Relaxed crystal structures

KW6N9 (P-62m), relaxed in r2SCAN:
{"group": "P-62m", "cell": {"a": 5, "c": 9.752}, "sites": [["K", "1a", 0, 0, 0], ["W", "6i", 0.6664, 0, 0.3512], ["N", "6i", 0.333, 0, 0.2338], ["N", "3g", 0.3332, 0, 0.5]]}

KW4N6 (P-6m2), relaxed in r2SCAN:
{"group": "P-6m2", "cell": {"a": 5.776, "c": 9.665}, "sites": [["K", "1c", "1/3", "2/3", 0], ["K", "1e", "2/3", "1/3", 0], ["W", "2i", "2/3", "1/3", 0.3525], ["W", "6n", 0.1662, 0.8338, 0.3506], ["N", "2g", 0, 0, 0.231], ["N", "6n", 0.5002, 0.4998, 0.2301], ["N", "1b", 0, 0, 0.5], ["N", "3k", 0.4996, 0.5004, 0.5]]}

KW2N3 (P-6m2), relaxed in r2SCAN:
{"group": "P-6m2", "cell": {"a": 2.918, "c": 9.375}, "sites": [["K", "1e", "2/3", "1/3", 0], ["W", "2g", 0, 0, 0.3484], ["N", "2h", "1/3", "2/3", 0.2199], ["N", "1d", "1/3", "2/3", 0.5]]}

W5As (P4/nmm), relaxed in r2SCAN:
{"group": "P4/nmm", "origin": 2, "cell": {"a": 3.188, "c": 19.727}, "sites": [["W", "2c", 0.25, 0.25, 0.0397], ["W", "2c", 0.25, 0.25, 0.8799], ["W", "2c", 0.25, 0.25, 0.1992], ["W", "2c", 0.25, 0.25, 0.7212], ["W", "2c", 0.25, 0.25, 0.357], ["As", "2c", 0.25, 0.25, 0.574]]}

W5Ge (P4/nmm), relaxed in r2SCAN:
{"group": "P4/nmm", "origin": 2, "cell": {"a": 3.194, "c": 18.386}, "sites": [["W", "2c", 0.25, 0.25, 0.0425], ["W", "2c", 0.25, 0.25, 0.8711], ["W", "2c", 0.25, 0.25, 0.2135], ["W", "2c", 0.25, 0.25, 0.7018], ["W", "2c", 0.25, 0.25, 0.3855], ["Ge", "2c", 0.25, 0.25, 0.5431]]}

W9TlAs2 (P4/mmm), relaxed in r2SCAN:
{"group": "P4/mmm", "cell": {"a": 3.195, "c": 20.443}, "sites": [["Tl", "1a", 0, 0, 0], ["As", "2h", 0.5, 0.5, 0.128], ["W", "2g", 0, 0, 0.1937], ["W", "2h", 0.5, 0.5, 0.2704], ["W", "2g", 0, 0, 0.3463], ["W", "2h", 0.5, 0.5, 0.4232], ["W", "1b", 0, 0, 0.5]]}

W9PbAs2 (P4/mmm), relaxed in r2SCAN:
{"group": "P4/mmm", "cell": {"a": 3.2, "c": 20.122}, "sites": [["Pb", "1a", 0, 0, 0], ["As", "2h", 0.5, 0.5, 0.1234], ["W", "2g", 0, 0, 0.1881], ["W", "2h", 0.5, 0.5, 0.2672], ["W", "2g", 0, 0, 0.3437], ["W", "2h", 0.5, 0.5, 0.422], ["W", "1b", 0, 0, 0.5]]}

W9InAs2 (P4/mmm), relaxed in r2SCAN:
{"group": "P4/mmm", "cell": {"a": 3.196, "c": 20.009}, "sites": [["In", "1a", 0, 0, 0], ["As", "2h", 0.5, 0.5, 0.1206], ["W", "2g", 0, 0, 0.1868], ["W", "2h", 0.5, 0.5, 0.2656], ["W", "2g", 0, 0, 0.343], ["W", "2h", 0.5, 0.5, 0.4215], ["W", "1b", 0, 0, 0.5]]}

W13InAs2 (P4/mmm), relaxed in r2SCAN:
{"group": "P4/mmm", "cell": {"a": 3.185, "c": 26.424}, "sites": [["In", "1a", 0, 0, 0], ["As", "2h", 0.5, 0.5, 0.0921], ["W", "2g", 0, 0, 0.1429], ["W", "2h", 0.5, 0.5, 0.2026], ["W", "2g", 0, 0, 0.2614], ["W", "2h", 0.5, 0.5, 0.321], ["W", "2g", 0, 0, 0.3806], ["W", "2h", 0.5, 0.5, 0.4403], ["W", "1b", 0, 0, 0.5]]}

W13PbAs2 (P4/mmm), relaxed in r2SCAN:
{"group": "P4/mmm", "cell": {"a": 3.184, "c": 26.757}, "sites": [["Pb", "1a", 0, 0, 0], ["As", "2h", 0.5, 0.5, 0.0961], ["W", "2g", 0, 0, 0.1472], ["W", "2h", 0.5, 0.5, 0.2059], ["W", "2g", 0, 0, 0.2642], ["W", "2h", 0.5, 0.5, 0.323], ["W", "2g", 0, 0, 0.382], ["W", "2h", 0.5, 0.5, 0.441], ["W", "1b", 0, 0, 0.5]]}
